Relaxed structures from a DFT study of Bi on Ge's site at the coherent twin boundary on (111) in Ge (Fd-3m)

They can include metastable forms, forms that only their symmetry keeps from distorting, and reference structures, such as a clean host or a free molecule. Many lattices were held, and may come from another functional. Learned potentials proposed many of the starting structures, and made any amorphous part.

A periodic cell with the fault and a point defect at one site (1 Bi and 239 Ge atoms), relaxed in r2SCAN:
240
Lattice="12.0491 -6.9566 0 0 13.9131 0 0 0 32.8123" pbc="T T T"
Ge 6.027 -3.479 2.444
Ge 10.004 -3.432 2.44
Bi 0 0 2.446
Ge 4.072 0.009 2.441
Ge 8.033 0 2.442
Ge 10.021 3.424 2.44
Ge 2.045 3.524 2.441
Ge 6.023 3.478 2.444
Ge 0.001 6.959 2.444
Ge 4.017 6.957 2.442
Ge 7.976 6.966 2.44
Ge 2.028 10.38 2.44
Ge 8.029 -4.636 3.282
Ge 6.053 -1.169 3.275
Ge 10.036 -1.129 3.276
Ge 4.021 2.321 3.281
Ge 8.01 2.3 3.276
Ge -0.001 2.542 3.35
Ge 2.014 5.827 3.276
Ge 5.997 5.787 3.276
Ge 0 9.271 3.282
Ge 4.04 9.256 3.276
Ge 2.2 -1.271 3.35
Ge 9.848 5.686 3.351
Ge 8.025 -4.632 5.737
Ge 6.026 -1.159 5.734
Ge 10.041 -1.157 5.734
Ge 4.024 2.324 5.737
Ge 8.031 2.317 5.734
Ge 2.009 5.799 5.734
Ge 6.023 5.797 5.734
Ge 0 9.265 5.738
Ge 4.019 9.274 5.734
Ge 2.028 -1.172 5.787
Ge 0 2.342 5.787
Ge 10.02 5.785 5.787
Ge 10.029 -5.791 6.557
Ge 4.038 -2.331 6.584
Ge 8.034 -2.314 6.558
Ge 2.019 1.165 6.557
Ge 6.027 1.156 6.558
Ge 10.036 1.159 6.558
Ge 4.016 4.642 6.558
Ge 8.011 4.625 6.584
Ge 0 4.663 6.583
Ge 2.013 8.115 6.558
Ge 6.023 8.113 6.558
Ge 0 11.58 6.557
Ge 10.041 -5.796 9.038
Ge 8.034 -2.317 9.037
Ge 2.008 1.16 9.038
Ge 6.024 1.158 9.037
Ge 10.04 1.161 9.038
Ge 4.015 4.639 9.037
Ge 2.01 8.118 9.037
Ge 6.026 8.115 9.037
Ge 0 11.593 9.039
Ge 4.026 -2.324 9.057
Ge 0 4.65 9.056
Ge 8.023 4.632 9.057
Ge 8.032 -4.636 9.854
Ge 2.011 -1.161 9.854
Ge 6.03 -1.158 9.862
Ge 10.037 -1.155 9.862
Ge 0 2.323 9.854
Ge 4.017 2.32 9.854
Ge 8.031 2.313 9.862
Ge 2.013 5.802 9.862
Ge 6.019 5.799 9.862
Ge 10.039 5.796 9.853
Ge 0.001 9.274 9.854
Ge 4.019 9.27 9.862
Ge 8.033 -4.637 12.31
Ge 2.008 -1.159 12.31
Ge 6.027 -1.157 12.315
Ge 10.039 -1.157 12.315
Ge 0.001 2.32 12.31
Ge 4.017 2.32 12.31
Ge 8.033 2.317 12.315
Ge 2.012 5.8 12.315
Ge 6.023 5.799 12.315
Ge 10.042 5.798 12.309
Ge 0.001 9.276 12.31
Ge 4.017 9.273 12.315
Ge 6.025 -3.477 13.125
Ge 10.042 -3.477 13.126
Ge 0.001 0.001 13.126
Ge 4.016 0.001 13.125
Ge 8.033 0.001 13.134
Ge 2.009 3.479 13.125
Ge 6.025 3.479 13.125
Ge 10.042 3.479 13.125
Ge 0.001 6.957 13.125
Ge 4.017 6.957 13.134
Ge 8.034 6.958 13.125
Ge 2.009 10.436 13.125
Ge 6.025 -3.477 15.583
Ge 10.042 -3.478 15.583
Ge 0.001 0 15.584
Ge 4.017 0.001 15.583
Ge 8.034 0.001 15.589
Ge 2.009 3.479 15.583
Ge 6.025 3.479 15.582
Ge 10.042 3.479 15.583
Ge 0.001 6.957 15.583
Ge 4.017 6.957 15.589
Ge 8.034 6.957 15.583
Ge 2.009 10.436 15.583
Ge 10.042 -5.796 16.401
Ge 4.017 -2.318 16.399
Ge 8.033 -2.319 16.4
Ge 2.009 1.16 16.4
Ge 6.024 1.161 16.4
Ge 10.043 1.161 16.4
Ge 0.001 4.638 16.399
Ge 4.017 4.637 16.4
Ge 8.034 4.639 16.399
Ge 2.008 8.117 16.4
Ge 6.027 8.117 16.4
Ge 0.001 11.595 16.401
Ge 10.042 -5.797 18.858
Ge 4.017 -2.318 18.856
Ge 8.034 -2.32 18.856
Ge 2.009 1.16 18.858
Ge 6.024 1.16 18.856
Ge 10.043 1.16 18.857
Ge 0.001 4.638 18.856
Ge 4.017 4.637 18.856
Ge 8.034 4.638 18.856
Ge 2.008 8.117 18.857
Ge 6.027 8.117 18.856
Ge 0.001 11.594 18.858
Ge 8.034 -4.637 19.673
Ge 2.009 -1.159 19.672
Ge 6.026 -1.159 19.669
Ge 10.041 -1.159 19.669
Ge 0.001 2.319 19.672
Ge 4.017 2.319 19.673
Ge 8.034 2.319 19.669
Ge 2.01 5.798 19.669
Ge 6.025 5.798 19.669
Ge 10.042 5.797 19.672
Ge 0.001 9.276 19.674
Ge 4.017 9.275 19.669
Ge 8.034 -4.638 22.128
Ge 2.009 -1.16 22.127
Ge 6.025 -1.159 22.123
Ge 10.041 -1.16 22.123
Ge 0.001 2.318 22.127
Ge 4.017 2.319 22.127
Ge 8.034 2.318 22.123
Ge 2.009 5.797 22.123
Ge 6.025 5.798 22.123
Ge 10.042 5.797 22.127
Ge 0.001 9.275 22.128
Ge 4.016 9.275 22.123
Ge 6.023 -3.477 22.938
Ge 10.042 -3.477 22.942
Ge 0.001 0 22.945
Ge 4.018 -0.001 22.942
Ge 8.033 0 22.941
Ge 2.008 3.479 22.942
Ge 6.028 3.48 22.938
Ge 10.04 3.478 22.942
Ge 0.001 6.954 22.939
Ge 4.017 6.956 22.941
Ge 8.032 6.956 22.942
Ge 2.01 10.434 22.942
Ge 6.021 -3.476 25.414
Ge 10.041 -3.477 25.42
Ge 0.001 0 25.424
Ge 4.018 0 25.419
Ge 8.033 0 25.419
Ge 2.009 3.479 25.419
Ge 6.03 3.481 25.414
Ge 10.041 3.477 25.419
Ge 0.001 6.951 25.415
Ge 4.017 6.956 25.419
Ge 8.032 6.956 25.419
Ge 2.01 10.434 25.419
Ge 8.028 -4.635 26.226
Ge 2.011 -1.161 26.237
Ge 6.025 -1.159 26.237
Ge 10.041 -1.16 26.237
Ge 0 2.32 26.237
Ge 4.022 2.322 26.226
Ge 8.033 2.318 26.237
Ge 2.009 5.797 26.237
Ge 6.025 5.797 26.237
Ge 10.04 5.796 26.237
Ge 0.001 9.269 26.226
Ge 4.017 9.275 26.237
Ge 8.02 -4.63 28.678
Ge 2.011 -1.162 28.693
Ge 6.026 -1.158 28.694
Ge 10.04 -1.16 28.694
Ge 0 2.322 28.693
Ge 4.03 2.326 28.677
Ge 8.034 2.317 28.694
Ge 2.01 5.797 28.694
Ge 6.024 5.799 28.694
Ge 10.038 5.795 28.693
Ge 0 9.259 28.678
Ge 4.016 9.274 28.694
Ge 10.025 -5.789 29.482
Ge 4.019 -2.32 29.51
Ge 8.032 -2.318 29.511
Ge 2.024 1.168 29.482
Ge 6.026 1.16 29.511
Ge 10.041 1.158 29.511
Ge 0 4.64 29.51
Ge 4.018 4.638 29.511
Ge 8.03 4.636 29.51
Ge 2.009 8.114 29.511
Ge 6.024 8.116 29.51
Ge 0 11.576 29.482
Ge 10 -5.773 31.936
Ge 2.048 1.183 31.936
Ge 0 11.546 31.936
Ge 4.025 -2.324 31.969
Ge 8.031 -2.315 31.971
Ge 6.026 1.16 31.971
Ge 10.04 1.157 31.971
Ge 0 4.647 31.969
Ge 4.018 4.64 31.971
Ge 8.024 4.633 31.969
Ge 2.01 8.113 31.971
Ge 6.023 8.117 31.97
Ge -0.001 13.912 32.557
Ge 6.03 -3.481 32.796
Ge 10.044 -3.466 32.791
Ge 4.024 -0.009 32.791
Ge 8.032 0.001 32.794
Ge 2.005 3.49 32.791
Ge 6.019 3.475 32.797
Ge 10.029 3.475 32.791
Ge 8.025 6.947 32.791
Ge 0 6.963 32.797
Ge 4.018 6.957 32.793
Ge 2.02 10.432 32.791

A periodic cell with the fault and a point defect at one site (1 Bi and 239 Ge atoms), relaxed in r2SCAN:
240
Lattice="12.0491 -6.9566 0 0 13.9131 0 0 0 32.8123" pbc="T T T"
Ge 10.021 -3.424 -0.001
Ge 4.074 -0.011 -0.001
Ge 10.004 3.434 -0.001
Ge 2.028 3.532 -0.001
Ge 7.976 6.946 -0.001
Ge 2.046 10.39 -0.001
Ge 6.021 -3.476 2.454
Ge 10.03 -3.476 2.461
Ge 4.025 0.008 2.461
Ge 8.034 0 2.456
Ge 2.021 3.48 2.461
Ge 6.03 3.481 2.454
Ge 10.046 3.467 2.461
Ge 0.001 6.951 2.454
Ge 4.017 6.956 2.456
Ge 8.025 6.965 2.461
Ge 2.005 10.423 2.461
Ge 0.001 -0.001 2.692
Ge 8.026 -4.633 3.282
Ge 2.05 -1.183 3.315
Ge 6.029 -1.161 3.279
Ge 10.041 -1.156 3.279
Ge 4.025 2.323 3.282
Ge 8.032 2.317 3.279
Ge 0 2.365 3.315
Ge 2.01 5.799 3.279
Ge 6.022 5.796 3.279
Ge 10.001 5.774 3.316
Ge 0.001 9.266 3.282
Ge 4.019 9.273 3.279
Ge 8.031 -4.636 5.739
Ge 6.026 -1.16 5.737
Ge 10.042 -1.158 5.737
Ge 4.02 2.32 5.739
Ge 8.033 2.318 5.737
Ge 2.009 5.798 5.737
Ge 6.024 5.797 5.737
Ge 0.001 9.272 5.739
Ge 4.018 9.275 5.737
Ge 2.024 -1.168 5.766
Ge 0.001 2.336 5.766
Ge 10.026 5.788 5.766
Ge 10.039 -5.796 6.558
Ge 4.03 -2.327 6.573
Ge 8.034 -2.317 6.556
Ge 2.012 1.161 6.558
Ge 6.027 1.157 6.556
Ge 10.04 1.159 6.556
Ge 4.016 4.639 6.556
Ge 8.02 4.63 6.573
Ge 0.001 4.653 6.573
Ge 2.011 8.115 6.556
Ge 6.024 8.114 6.556
Ge 0.001 11.591 6.558
Ge 10.04 -5.796 9.037
Ge 4.022 -2.322 9.047
Ge 8.033 -2.318 9.035
Ge 2.01 1.16 9.037
Ge 6.025 1.159 9.035
Ge 10.041 1.159 9.035
Ge 0 4.644 9.047
Ge 4.017 4.638 9.035
Ge 8.028 4.635 9.047
Ge 2.009 8.116 9.035
Ge 6.025 8.116 9.035
Ge 0.001 11.593 9.037
Ge 8.032 -4.637 9.853
Ge 2.01 -1.16 9.852
Ge 6.028 -1.158 9.857
Ge 10.039 -1.157 9.857
Ge 0.001 2.32 9.852
Ge 4.018 2.32 9.853
Ge 8.033 2.316 9.857
Ge 2.012 5.799 9.856
Ge 6.022 5.799 9.857
Ge 10.041 5.797 9.852
Ge 0.001 9.274 9.853
Ge 4.017 9.272 9.856
Ge 8.032 -4.637 12.308
Ge 2.008 -1.159 12.307
Ge 6.026 -1.158 12.31
Ge 10.039 -1.158 12.31
Ge 0 2.319 12.307
Ge 4.017 2.32 12.308
Ge 8.033 2.317 12.31
Ge 2.01 5.798 12.31
Ge 6.023 5.799 12.31
Ge 10.041 5.797 12.307
Ge 0 9.275 12.308
Ge 4.016 9.274 12.31
Ge 6.024 -3.477 13.122
Ge 10.041 -3.478 13.122
Ge 0 0 13.122
Ge 4.016 0.001 13.123
Ge 8.033 0 13.128
Ge 2.008 3.478 13.122
Ge 6.025 3.479 13.122
Ge 10.042 3.479 13.122
Ge 0 6.956 13.122
Ge 4.017 6.957 13.127
Ge 8.033 6.957 13.122
Ge 2.008 10.435 13.122
Ge 6.024 -3.478 15.579
Ge 10.04 -3.478 15.58
Ge 0 0 15.58
Ge 4.016 0.001 15.58
Ge 8.033 0 15.584
Ge 2.008 3.479 15.58
Ge 6.024 3.479 15.58
Ge 10.041 3.478 15.58
Ge 0 6.957 15.579
Ge 4.016 6.957 15.583
Ge 8.032 6.957 15.579
Ge 2.008 10.435 15.58
Ge 10.041 -5.797 16.395
Ge 4.016 -2.318 16.396
Ge 8.032 -2.319 16.396
Ge 2.008 1.16 16.396
Ge 6.024 1.16 16.396
Ge 10.042 1.16 16.396
Ge 0 4.638 16.396
Ge 4.016 4.637 16.396
Ge 8.033 4.638 16.395
Ge 2.007 8.116 16.396
Ge 6.025 8.117 16.396
Ge 0 11.594 16.396
Ge 10.041 -5.797 18.853
Ge 4.016 -2.318 18.853
Ge 8.032 -2.32 18.853
Ge 2.008 1.16 18.853
Ge 6.023 1.16 18.853
Ge 10.041 1.16 18.853
Ge -0.001 4.638 18.853
Ge 4.016 4.637 18.853
Ge 8.032 4.638 18.853
Ge 2.007 8.117 18.852
Ge 6.025 8.117 18.852
Ge 0 11.595 18.853
Ge 8.033 -4.638 19.669
Ge 2.008 -1.159 19.668
Ge 6.025 -1.159 19.666
Ge 10.04 -1.159 19.666
Ge 0 2.319 19.667
Ge 4.016 2.319 19.67
Ge 8.033 2.318 19.666
Ge 2.009 5.797 19.666
Ge 6.024 5.798 19.666
Ge 10.041 5.797 19.667
Ge 0 9.276 19.669
Ge 4.016 9.275 19.666
Ge 8.033 -4.638 22.124
Ge 2.007 -1.159 22.123
Ge 6.024 -1.158 22.12
Ge 10.039 -1.159 22.12
Ge -0.001 2.319 22.122
Ge 4.015 2.319 22.124
Ge 8.033 2.318 22.12
Ge 2.008 5.797 22.12
Ge 6.024 5.798 22.12
Ge 10.041 5.798 22.122
Ge 0 9.276 22.124
Ge 4.015 9.275 22.12
Ge 6.021 -3.477 22.933
Ge 10.041 -3.477 22.938
Ge -0.001 0 22.941
Ge 4.016 -0.001 22.939
Ge 8.032 0 22.938
Ge 2.007 3.479 22.938
Ge 6.027 3.48 22.934
Ge 10.039 3.479 22.938
Ge -0.001 6.954 22.933
Ge 4.016 6.957 22.938
Ge 8.032 6.955 22.938
Ge 2.009 10.435 22.938
Ge 6.017 -3.474 25.408
Ge 10.04 -3.477 25.416
Ge 0 0 25.421
Ge 4.018 0 25.416
Ge 8.033 0 25.417
Ge 2.009 3.479 25.416
Ge 6.032 3.483 25.409
Ge 10.04 3.477 25.416
Ge 0 6.948 25.409
Ge 4.016 6.957 25.417
Ge 8.031 6.957 25.416
Ge 2.009 10.433 25.416
Ge 8.023 -4.632 26.218
Ge 2.009 -1.16 26.234
Ge 6.025 -1.159 26.235
Ge 10.04 -1.16 26.235
Ge 0 2.32 26.235
Ge 4.025 2.324 26.217
Ge 8.034 2.319 26.236
Ge 2.009 5.796 26.235
Ge 6.025 5.798 26.235
Ge 10.039 5.796 26.234
Ge 0 9.265 26.217
Ge 4.015 9.275 26.235
Ge 8.011 -4.625 28.668
Ge 2.02 -1.166 28.693
Ge 6.028 -1.157 28.692
Ge 10.038 -1.158 28.692
Ge 0 2.332 28.693
Ge 4.039 2.331 28.668
Ge 8.034 2.315 28.692
Ge 2.012 5.798 28.692
Ge 6.022 5.799 28.692
Ge 10.03 5.79 28.693
Ge 0.001 9.25 28.668
Ge 4.016 9.272 28.692
Ge 10.021 -5.786 29.462
Ge 4.025 -2.324 29.511
Ge 8.032 -2.317 29.514
Ge 2.03 1.171 29.461
Ge 6.027 1.159 29.514
Ge 10.04 1.158 29.514
Ge 0 4.647 29.511
Ge 4.017 4.639 29.514
Ge 8.025 4.633 29.511
Ge 2.01 8.114 29.514
Ge 6.022 8.116 29.514
Ge 0 11.57 29.461
Ge 9.848 -5.685 31.902
Ge 2.202 1.271 31.901
Ge 0.001 11.371 31.901
Ge 4.022 -2.322 31.969
Ge 8.011 -2.299 31.975
Ge 10.036 1.131 31.975
Ge 6.053 1.169 31.975
Ge 0.001 4.643 31.969
Ge 8.029 4.635 31.97
Ge 4.039 4.656 31.975
Ge 2.014 8.087 31.975
Ge 5.997 8.125 31.975
Ge 6.024 -3.478 32.806
Bi 0.001 -0.001 32.804
Ge 8.033 0 32.808
Ge 6.026 3.479 32.806
Ge 0.001 6.955 32.806
Ge 4.017 6.956 32.808
